Relaxed surfaces of TiZnAg2O4 (C2/m)

Miller indices refer to the conventional cell with roughly a = 12.5 Å, b = 3.0 Å, c = 5.3 Å, beta = 98.7°. A slab's termination, or an adsorbate's site, needn't be the most stable one. Unless it was free, the lattice is the bulk crystal's, which may come from another functional.

A (111) slab (10 Ag, 20 O, 5 Ti and 5 Zn atoms), relaxed in r2SCAN+rVV10:
40
Lattice="6.096 0 0 -0.126 6.4589 0 0 0 25.968" pbc="T T F"
O 3.124 0.372 7.344
O 5.985 0.702 7.559
Ag 3.06 2.409 7.99
Ag 6.019 2.693 7.966
Zn 1.375 5.984 7.954
Ti 4.511 6.056 8.097
O 5.94 4.71 8.196
O 3.131 4.451 8.564
O 4.372 6.312 9.938
O 1.531 6.159 9.966
Ti 2.946 4.86 10.384
Ag 1.541 1.694 10.491
Ag 4.585 1.852 10.521
Zn -0.06 5.054 10.472
O 4.506 3.862 10.968
O 1.565 3.699 11.057
O 2.906 5.503 12.367
O 0.066 5.481 12.49
Ag 0.068 1.032 13.005
Ag 3.079 1.044 12.963
Ti 1.51 4.267 12.984
Zn 4.558 4.267 12.984
O 2.955 3.053 13.478
O 0.115 3.032 13.601
O 1.455 4.836 14.911
O 4.61 4.673 15
Ag 4.658 0.224 15.447
Ag 1.605 0.382 15.477
Zn 3.08 3.481 15.496
Ti 0.074 3.675 15.584
O 4.744 2.223 16.03
O 1.489 2.375 16.002
O 5.985 4.084 17.404
O 3.176 3.824 17.772
Ti 4.605 2.479 17.871
Zn 1.646 2.551 18.014
Ag 3.097 5.842 18.002
Ag -0.04 6.126 17.978
O 3.257 1.374 18.409
O 0.023 1.704 18.624

A (111) slab (14 Ag, 28 O, 7 Ti and 7 Zn atoms), relaxed in r2SCAN+rVV10 with the first 22 atoms held:
56
Lattice="6.096 0 0 -0.126 6.4589 0 0 0 30.9954" pbc="T T F"
O 0.053 5.451 12.466
Ag 0.065 0.993 12.98
Ag 3.082 1.083 12.988
Ti 1.51 4.267 12.984
Zn 4.558 4.267 12.984
O 2.967 3.084 13.502
O 0.116 2.989 13.591
O 1.418 4.815 14.891
O 4.662 4.721 14.98
Ag 4.674 0.262 15.494
Ag 1.595 0.353 15.502
Ti 0.024 3.537 15.498
Zn 3.072 3.537 15.498
O 1.481 2.353 16.015
O 4.725 2.259 16.104
O -0.069 4.084 17.405
O 3.176 3.99 17.494
Zn 1.585 2.806 18.011
Ti 4.633 2.806 18.011
Ag 3.062 5.991 18.008
Ag -0.018 6.081 18.015
O -0.006 1.623 18.529
O 3.113 0.365 7.344
O 5.975 0.683 7.548
Zn 1.363 5.973 7.95
Ag 3.051 2.403 7.99
Ag 6.011 2.674 7.965
Ti 4.497 6.043 8.096
O 5.932 4.693 8.206
O 3.122 4.444 8.565
O 4.363 6.303 9.936
O 1.518 6.148 9.96
Ti 2.936 4.859 10.389
Ag 1.538 1.68 10.489
Ag 4.574 1.842 10.522
Zn -0.069 5.026 10.452
O 4.491 3.85 10.974
O 1.569 3.682 11.059
O 2.88 5.523 12.365
O 3.263 1.551 18.63
O 4.574 3.392 19.937
O 1.652 3.224 20.022
Zn 0.116 2.047 20.543
Ag 1.569 5.232 20.473
Ag 4.605 5.394 20.506
Ti 3.207 2.215 20.606
O 4.625 0.926 21.036
O 1.78 0.771 21.059
O 3.021 2.629 22.43
O 0.211 2.381 22.789
Ti 1.646 1.031 22.899
Zn 4.78 1.101 23.045
Ag 0.132 4.4 23.03
Ag 3.092 4.671 23.005
O 0.168 6.391 23.447
O 3.156 0.25 23.651
